Relaxed structures from a DFT study of Ta(CH3)(NH)Cl2 adsorbed on N-terminated ε-TaN(10-11)

They can include metastable forms and reference structures, such as a clean host or a free molecule. Learned potentials proposed many of the starting structures, and made any amorphous part.

A slab (CCl2H4N49Ta49), relaxed in rev-vdW-DF2 with the first 56 atoms held:
105
Lattice="10.7408 0 0 0 10.4199 0 0 0 25" pbc="T T F"
N 3.712 1.023 6
N 9.083 3.628 6
N 3.712 6.233 6
N 9.083 8.838 6
Ta 5.541 0 6.553
Ta 0.17 2.605 6.553
Ta 5.541 5.21 6.553
Ta 0.17 7.815 6.553
Ta 2.224 0 6.961
N 7.594 0.559 6.961
Ta 7.594 2.605 6.961
N 2.224 3.164 6.961
Ta 2.224 5.21 6.961
N 7.594 5.769 6.961
Ta 7.594 7.815 6.961
N 2.224 8.374 6.961
Ta 9.648 0 7.369
Ta 4.277 2.605 7.369
Ta 9.648 5.21 7.369
Ta 4.277 7.815 7.369
N 0.735 1.023 7.922
N 6.106 3.628 7.922
N 0.735 6.233 7.922
N 6.106 8.838 7.922
N 5.292 1.023 8.447
N 10.662 3.628 8.447
N 5.292 6.233 8.447
N 10.662 8.838 8.447
Ta 7.12 0 9
Ta 1.75 2.605 9
Ta 7.12 5.21 9
Ta 1.75 7.815 9
Ta 3.803 0 9.408
N 9.174 0.559 9.408
Ta 9.174 2.605 9.408
N 3.803 3.164 9.408
Ta 3.803 5.21 9.408
N 9.174 5.769 9.408
Ta 9.174 7.815 9.408
N 3.803 8.374 9.408
Ta 0.486 0 9.816
Ta 5.857 2.605 9.816
Ta 0.486 5.21 9.816
Ta 5.857 7.815 9.816
N 2.315 1.023 10.369
N 7.685 3.628 10.369
N 2.315 6.233 10.369
N 7.685 8.838 10.369
N 6.872 1.023 10.894
N 1.501 3.628 10.894
N 6.872 6.233 10.894
N 1.501 8.838 10.894
Ta 8.7 0 11.447
Ta 3.33 2.605 11.447
Ta 8.7 5.21 11.447
Ta 3.33 7.815 11.447
N 0.011 0.554 11.843
N 5.393 3.174 11.832
Ta 0.02 7.8 11.84
Ta 0.022 2.599 11.862
Ta 5.381 5.216 11.861
N 0.018 5.762 11.855
N 5.385 8.37 11.86
Ta 5.401 10.408 11.864
Ta 2.063 0 12.265
Ta 7.446 2.601 12.268
Ta 2.073 5.217 12.27
Ta 7.432 7.805 12.271
N 3.899 1.019 12.781
N 9.271 3.633 12.787
N 3.884 6.245 12.811
N 9.271 8.826 12.779
N 8.432 0.976 13.325
N 3.044 8.827 13.337
N 3.057 3.6 13.354
N 8.406 6.194 13.365
Ta 10.351 0.003 13.907
Ta 4.946 2.64 13.856
Ta 10.367 5.21 13.925
Ta 4.968 7.829 13.93
N 1.636 0.577 14.337
Ta 1.496 2.589 14.325
N 7.013 3.193 14.326
Ta 6.839 5.248 14.336
N 1.599 5.834 14.264
Ta 1.486 7.829 14.258
N 7.006 8.377 14.334
Ta 6.956 10.376 14.383
Ta 3.718 0.048 14.575
Ta 9.108 2.555 14.649
Ta 9.098 7.857 14.58
Ta 3.703 5.186 14.675
N 10.69 3.588 15.165
N 5.316 6.224 15.173
N 0.001 8.816 15.156
N 5.322 1.054 15.329
N 8.044 1.198 16.042
Ta 6.454 2.389 16.247
Cl 2.656 3.974 16.522
H 8.543 0.681 16.769
Cl 7.577 4.613 16.845
C 5.516 2.629 18.188
H 5.029 3.602 18.344
H 4.768 1.838 18.372
H 6.308 2.539 18.958

A slab (CCl2H4N49Ta49), relaxed in rev-vdW-DF2 with the first 56 atoms held:
105
Lattice="10.7408 0 0 0 10.4199 0 0 0 25" pbc="T T F"
N 3.712 1.023 6
N 9.083 3.628 6
N 3.712 6.233 6
N 9.083 8.838 6
Ta 5.541 0 6.553
Ta 0.17 2.605 6.553
Ta 5.541 5.21 6.553
Ta 0.17 7.815 6.553
Ta 2.224 0 6.961
N 7.594 0.559 6.961
Ta 7.594 2.605 6.961
N 2.224 3.164 6.961
Ta 2.224 5.21 6.961
N 7.594 5.769 6.961
Ta 7.594 7.815 6.961
N 2.224 8.374 6.961
Ta 9.648 0 7.369
Ta 4.277 2.605 7.369
Ta 9.648 5.21 7.369
Ta 4.277 7.815 7.369
N 0.735 1.023 7.922
N 6.106 3.628 7.922
N 0.735 6.233 7.922
N 6.106 8.838 7.922
N 5.292 1.023 8.447
N 10.662 3.628 8.447
N 5.292 6.233 8.447
N 10.662 8.838 8.447
Ta 7.12 0 9
Ta 1.75 2.605 9
Ta 7.12 5.21 9
Ta 1.75 7.815 9
Ta 3.803 0 9.408
N 9.174 0.559 9.408
Ta 9.174 2.605 9.408
N 3.803 3.164 9.408
Ta 3.803 5.21 9.408
N 9.174 5.769 9.408
Ta 9.174 7.815 9.408
N 3.803 8.374 9.408
Ta 0.486 0 9.816
Ta 5.857 2.605 9.816
Ta 0.486 5.21 9.816
Ta 5.857 7.815 9.816
N 2.315 1.023 10.369
N 7.685 3.628 10.369
N 2.315 6.233 10.369
N 7.685 8.838 10.369
N 6.872 1.023 10.894
N 1.501 3.628 10.894
N 6.872 6.233 10.894
N 1.501 8.838 10.894
Ta 8.7 0 11.447
Ta 3.33 2.605 11.447
Ta 8.7 5.21 11.447
Ta 3.33 7.815 11.447
N 0.02 5.778 11.817
Ta 5.386 10.414 11.847
N 0.012 0.552 11.866
Ta 0.02 2.595 11.867
N 5.382 3.168 11.857
Ta 5.393 5.206 11.851
Ta 0.01 7.813 11.86
N 5.385 8.372 11.86
Ta 2.063 0 12.267
Ta 7.437 2.605 12.266
Ta 2.079 5.197 12.254
Ta 7.445 7.826 12.279
N 3.896 1.024 12.791
N 9.268 3.627 12.799
N 3.916 6.232 12.795
N 9.258 8.842 12.818
N 8.432 6.196 13.31
N 3.036 8.817 13.341
N 8.421 0.997 13.365
N 3.026 3.585 13.351
Ta 4.965 2.642 13.927
Ta 10.359 5.212 13.86
Ta 4.986 7.837 13.95
Ta 10.36 10.39 13.94
Ta 6.837 0.016 14.255
N 1.621 0.611 14.318
Ta 1.443 2.629 14.303
N 6.973 3.205 14.277
N 1.646 5.787 14.268
Ta 1.49 7.796 14.26
N 6.976 8.447 14.285
Ta 6.946 5.224 14.4
Ta 3.714 0.046 14.595
Ta 3.744 5.249 14.603
Ta 9.025 2.631 14.658
Ta 9.079 7.667 14.683
N 5.348 0.995 15.156
N 5.346 6.213 15.182
N 10.733 8.739 15.157
N 10.715 3.694 15.27
N 8.089 6.414 16.051
Ta 9.448 4.98 16.627
H 1.445 5.665 16.644
H 7.41 6.763 16.74
Cl 8.528 2.698 17.079
C 0.601 5.741 17.345
H 0.521 6.77 17.732
H 0.8 5.088 18.218
Cl 8.627 5.443 18.805

A slab (CCl2H4N49Ta49), relaxed in rev-vdW-DF2 with the first 56 atoms held:
105
Lattice="10.7408 0 0 0 10.4199 0 0 0 25" pbc="T T F"
N 3.712 1.023 6
N 9.083 3.628 6
N 3.712 6.233 6
N 9.083 8.838 6
Ta 5.541 0 6.553
Ta 0.17 2.605 6.553
Ta 5.541 5.21 6.553
Ta 0.17 7.815 6.553
Ta 2.224 0 6.961
N 7.594 0.559 6.961
Ta 7.594 2.605 6.961
N 2.224 3.164 6.961
Ta 2.224 5.21 6.961
N 7.594 5.769 6.961
Ta 7.594 7.815 6.961
N 2.224 8.374 6.961
Ta 9.648 0 7.369
Ta 4.277 2.605 7.369
Ta 9.648 5.21 7.369
Ta 4.277 7.815 7.369
N 0.735 1.023 7.922
N 6.106 3.628 7.922
N 0.735 6.233 7.922
N 6.106 8.838 7.922
N 5.292 1.023 8.447
N 10.662 3.628 8.447
N 5.292 6.233 8.447
N 10.662 8.838 8.447
Ta 7.12 0 9
Ta 1.75 2.605 9
Ta 7.12 5.21 9
Ta 1.75 7.815 9
Ta 3.803 0 9.408
N 9.174 0.559 9.408
Ta 9.174 2.605 9.408
N 3.803 3.164 9.408
Ta 3.803 5.21 9.408
N 9.174 5.769 9.408
Ta 9.174 7.815 9.408
N 3.803 8.374 9.408
Ta 0.486 0 9.816
Ta 5.857 2.605 9.816
Ta 0.486 5.21 9.816
Ta 5.857 7.815 9.816
N 2.315 1.023 10.369
N 7.685 3.628 10.369
N 2.315 6.233 10.369
N 7.685 8.838 10.369
N 6.872 1.023 10.894
N 1.501 3.628 10.894
N 6.872 6.233 10.894
N 1.501 8.838 10.894
Ta 8.7 0 11.447
Ta 3.33 2.605 11.447
Ta 8.7 5.21 11.447
Ta 3.33 7.815 11.447
N 0.004 0.55 11.841
Ta 0.028 7.795 11.848
N 5.382 8.364 11.847
Ta 0.009 2.596 11.859
N 5.38 3.166 11.852
Ta 5.397 5.203 11.862
N 0.019 5.752 11.856
Ta 5.398 10.404 11.855
Ta 7.428 2.602 12.299
Ta 2.08 5.22 12.271
Ta 7.443 7.818 12.261
Ta 2.059 10.413 12.26
N 3.888 1.013 12.78
N 9.256 3.622 12.828
N 3.906 6.229 12.802
N 9.283 8.831 12.778
N 8.437 6.221 13.306
N 3.053 8.82 13.332
N 8.434 0.989 13.425
N 3.014 3.608 13.363
Ta 4.879 2.596 13.886
Ta 10.373 5.216 13.926
Ta 4.977 7.829 13.925
Ta 10.364 10.405 13.898
Ta 1.47 2.56 14.245
N 1.631 0.538 14.333
N 6.925 3.247 14.339
Ta 6.898 5.282 14.269
N 1.655 5.812 14.324
Ta 1.506 7.82 14.271
N 7.035 8.357 14.327
Ta 6.892 10.353 14.294
Ta 3.722 0.013 14.578
Ta 9.115 7.822 14.58
Ta 9.03 2.656 14.718
Ta 3.72 5.249 14.655
N 0.045 3.58 15.132
N 5.403 6.24 15.137
N 0 8.797 15.161
N 5.381 0.981 15.313
N 4.577 3.627 15.816
Ta 6.263 2.48 16.293
H 3.792 3.262 16.385
Cl 8.117 0.567 16.558
Cl 8.317 3.729 16.979
C 5.621 2.551 18.382
H 4.622 2.096 18.514
H 5.542 3.592 18.741
H 6.319 2.024 19.053

A slab (CCl2H4N49Ta49), relaxed in rev-vdW-DF2 with the first 56 atoms held:
105
Lattice="10.7408 0 0 0 10.4199 0 0 0 25" pbc="T T F"
N 3.712 1.023 6
N 9.083 3.628 6
N 3.712 6.233 6
N 9.083 8.838 6
Ta 5.541 0 6.553
Ta 0.17 2.605 6.553
Ta 5.541 5.21 6.553
Ta 0.17 7.815 6.553
Ta 2.224 0 6.961
N 7.594 0.559 6.961
Ta 7.594 2.605 6.961
N 2.224 3.164 6.961
Ta 2.224 5.21 6.961
N 7.594 5.769 6.961
Ta 7.594 7.815 6.961
N 2.224 8.374 6.961
Ta 9.648 0 7.369
Ta 4.277 2.605 7.369
Ta 9.648 5.21 7.369
Ta 4.277 7.815 7.369
N 0.735 1.023 7.922
N 6.106 3.628 7.922
N 0.735 6.233 7.922
N 6.106 8.838 7.922
N 5.292 1.023 8.447
N 10.662 3.628 8.447
N 5.292 6.233 8.447
N 10.662 8.838 8.447
Ta 7.12 0 9
Ta 1.75 2.605 9
Ta 7.12 5.21 9
Ta 1.75 7.815 9
Ta 3.803 0 9.408
N 9.174 0.559 9.408
Ta 9.174 2.605 9.408
N 3.803 3.164 9.408
Ta 3.803 5.21 9.408
N 9.174 5.769 9.408
Ta 9.174 7.815 9.408
N 3.803 8.374 9.408
Ta 0.486 0 9.816
Ta 5.857 2.605 9.816
Ta 0.486 5.21 9.816
Ta 5.857 7.815 9.816
N 2.315 1.023 10.369
N 7.685 3.628 10.369
N 2.315 6.233 10.369
N 7.685 8.838 10.369
N 6.872 1.023 10.894
N 1.501 3.628 10.894
N 6.872 6.233 10.894
N 1.501 8.838 10.894
Ta 8.7 0 11.447
Ta 3.33 2.605 11.447
Ta 8.7 5.21 11.447
Ta 3.33 7.815 11.447
N 0.021 0.572 11.811
Ta 5.386 5.204 11.847
Ta 0.009 2.606 11.861
N 5.385 3.162 11.86
N 0.011 5.758 11.867
Ta 0.021 7.801 11.865
N 5.382 8.377 11.858
Ta 5.392 10.415 11.852
Ta 7.444 2.615 12.278
Ta 2.061 5.206 12.267
Ta 7.438 7.816 12.272
Ta 2.082 10.409 12.25
N 3.917 1.02 12.797
N 9.254 3.633 12.822
N 3.896 6.232 12.792
N 9.272 8.836 12.793
N 8.432 0.984 13.308
N 3.032 3.603 13.344
N 3.029 8.798 13.35
N 8.421 6.213 13.365
Ta 10.367 10.415 13.842
Ta 10.351 5.181 13.945
Ta 4.963 7.85 13.929
Ta 4.985 2.624 13.95
N 1.647 0.577 14.261
Ta 1.487 2.583 14.273
N 6.975 3.233 14.287
Ta 6.842 5.224 14.253
N 1.618 5.809 14.318
Ta 1.46 7.827 14.294
N 6.974 8.418 14.297
Ta 6.944 0.018 14.404
Ta 3.73 0.044 14.613
Ta 3.714 5.256 14.596
Ta 9.075 2.451 14.682
Ta 9.031 7.867 14.663
N 5.338 1.004 15.185
N 10.723 3.527 15.159
N 5.354 6.202 15.156
N 10.738 8.893 15.244
N 8.085 1.157 16.028
H 8.525 7.078 16.546
Ta 9.509 10.173 16.587
H 7.438 1.506 16.748
C 8.579 8.135 16.982
Cl 0.864 0.476 17.408
H 7.566 8.311 17.368
H 9.251 7.943 17.84
Cl 8.6 0.213 18.751

A slab (CCl2H4N49Ta49), relaxed in rev-vdW-DF2 with the first 56 atoms held:
105
Lattice="10.7408 0 0 0 10.4199 0 0 0 25" pbc="T T F"
N 3.712 1.023 6
N 9.083 3.628 6
N 3.712 6.233 6
N 9.083 8.838 6
Ta 5.541 0 6.553
Ta 0.17 2.605 6.553
Ta 5.541 5.21 6.553
Ta 0.17 7.815 6.553
Ta 2.224 0 6.961
N 7.594 0.559 6.961
Ta 7.594 2.605 6.961
N 2.224 3.164 6.961
Ta 2.224 5.21 6.961
N 7.594 5.769 6.961
Ta 7.594 7.815 6.961
N 2.224 8.374 6.961
Ta 9.648 0 7.369
Ta 4.277 2.605 7.369
Ta 9.648 5.21 7.369
Ta 4.277 7.815 7.369
N 0.735 1.023 7.922
N 6.106 3.628 7.922
N 0.735 6.233 7.922
N 6.106 8.838 7.922
N 5.292 1.023 8.447
N 10.662 3.628 8.447
N 5.292 6.233 8.447
N 10.662 8.838 8.447
Ta 7.12 0 9
Ta 1.75 2.605 9
Ta 7.12 5.21 9
Ta 1.75 7.815 9
Ta 3.803 0 9.408
N 9.174 0.559 9.408
Ta 9.174 2.605 9.408
N 3.803 3.164 9.408
Ta 3.803 5.21 9.408
N 9.174 5.769 9.408
Ta 9.174 7.815 9.408
N 3.803 8.374 9.408
Ta 0.486 0 9.816
Ta 5.857 2.605 9.816
Ta 0.486 5.21 9.816
Ta 5.857 7.815 9.816
N 2.315 1.023 10.369
N 7.685 3.628 10.369
N 2.315 6.233 10.369
N 7.685 8.838 10.369
N 6.872 1.023 10.894
N 1.501 3.628 10.894
N 6.872 6.233 10.894
N 1.501 8.838 10.894
Ta 8.7 0 11.447
Ta 3.33 2.605 11.447
Ta 8.7 5.21 11.447
Ta 3.33 7.815 11.447
N 0.011 0.545 11.843
Ta 0.027 7.792 11.847
Ta 0.013 2.593 11.855
N 5.378 3.164 11.879
Ta 5.396 5.203 11.862
N 0.017 5.755 11.859
N 5.384 8.374 11.851
Ta 5.397 10.411 11.859
Ta 7.428 2.604 12.289
Ta 2.069 5.216 12.263
Ta 7.438 7.811 12.265
Ta 2.066 10.415 12.26
N 3.913 1.036 12.8
N 9.265 3.631 12.792
N 3.904 6.242 12.78
N 9.279 8.821 12.78
N 8.439 0.979 13.321
N 8.407 6.202 13.325
N 3.048 8.825 13.33
N 3.019 3.613 13.375
Ta 4.889 2.654 13.941
Ta 10.354 5.199 13.922
Ta 4.967 7.821 13.924
Ta 10.354 10.397 13.903
Ta 1.47 2.554 14.244
N 1.636 0.548 14.319
N 1.616 5.806 14.309
Ta 1.51 7.822 14.274
N 7.019 8.361 14.33
N 6.988 3.181 14.373
Ta 6.916 5.256 14.361
Ta 6.971 10.358 14.359
Ta 3.734 0.029 14.575
Ta 3.674 5.289 14.622
Ta 9.098 7.83 14.583
Ta 9.094 2.548 14.656
N 0.001 3.542 15.155
N 5.366 6.228 15.152
N 0.001 8.798 15.16
N 5.369 1.011 15.323
N 8.158 1.043 16.01
C 4.136 3.674 16.206
Ta 6.609 2.239 16.297
H 3.788 2.679 16.517
H 3.221 4.281 16.517
H 8.619 0.489 16.736
H 4.904 4.038 16.914
Cl 7.444 4.508 16.964
Cl 6.109 1.727 18.528
